Relaxed crystal structures

AcGaO3 (Pm-3m), relaxed in r2SCANh:
{"group": "Pm-3m", "cell": {"a": 3.933}, "sites": [["Ga", "1a", 0, 0, 0], ["Ac", "1b", 0.5, 0.5, 0.5], ["O", "3d", 0.5, 0, 0]]}

Ra2AcTaO6 (Fm-3m), relaxed in r2SCANh:
{"group": "Fm-3m", "cell": {"a": 8.868}, "sites": [["Ta", "4a", 0, 0, 0], ["Ac", "4b", 0.5, 0.5, 0.5], ["Ra", "8c", 0.25, 0.25, 0.25], ["O", "24e", 0.2249, 0, 0]]}

Ra2AcAsO6 (Fm-3m), relaxed in r2SCANh:
{"group": "Fm-3m", "cell": {"a": 8.586}, "sites": [["As", "4a", 0, 0, 0], ["Ac", "4b", 0.5, 0.5, 0.5], ["Ra", "8c", 0.25, 0.25, 0.25], ["O", "24e", 0.2164, 0, 0]]}

Ra2AcSbO6 (R-3), relaxed in r2SCANh:
{"group": "R-3", "cell": {"a": 6.259, "c": 15.208}, "sites": [["Sb", "3a", 0, 0, 0], ["Ac", "3b", 0, 0, 0.5], ["Ra", "6c", 0, 0, 0.249], ["O", "18f", 0.1839, 0.2982, 0.0757]]}

Ra2AcSbO6 (I4/m), relaxed in r2SCANh:
{"group": "I4/m", "cell": {"a": 6.229, "c": 8.864}, "sites": [["Sb", "2a", 0, 0, 0], ["Ac", "2b", 0, 0, 0.5], ["Ra", "4d", 0, 0.5, 0.25], ["O", "4e", 0, 0, 0.2253], ["O", "8h", 0.2549, 0.1942, 0]]}

Ra2AcSbO6 (I4/m), relaxed in PBEsol:
{"group": "I4/m", "cell": {"a": 6.202, "c": 8.852}, "sites": [["Sb", "2a", 0, 0, 0], ["Ac", "2b", 0, 0, 0.5], ["Ra", "4d", 0, 0.5, 0.25], ["O", "4e", 0, 0, 0.2274], ["O", "8h", 0.2633, 0.1893, 0]]}

Ra2AcBiO6 (I4/m), relaxed in r2SCANh:
{"group": "I4/m", "cell": {"a": 6.321, "c": 9.06}, "sites": [["Bi", "2a", 0, 0, 0], ["Ac", "2b", 0, 0, 0.5], ["Ra", "4d", 0, 0.5, 0.25], ["O", "4e", 0, 0, 0.2323], ["O", "8h", 0.2776, 0.1838, 0]]}

Ra2AcSbO6 (R3), relaxed in r2SCANh:
{"group": "R3", "cell": {"a": 6.175, "c": 16.734}, "sites": [["Sb", "3a", 0, 0, 0], ["Ra", "3a", 0, 0, 0.515], ["Ac", "3a", 0, 0, 0.2955], ["Ra", "3a", 0, 0, 0.7731], ["O", "9b", 0.2248, 0.3059, 0.064], ["O", "9b", 0.7527, 0.7288, 0.9274]]}

Ra2AcSbO6 (P-3m1), relaxed in r2SCANh:
{"group": "P-3m1", "cell": {"a": 6.233, "c": 6.311}, "sites": [["Sb", "1a", 0, 0, 0], ["Ac", "1b", 0, 0, 0.5], ["Ra", "2d", "1/3", "2/3", 0.894], ["O", "6i", 0.1487, 0.8513, 0.1894]]}
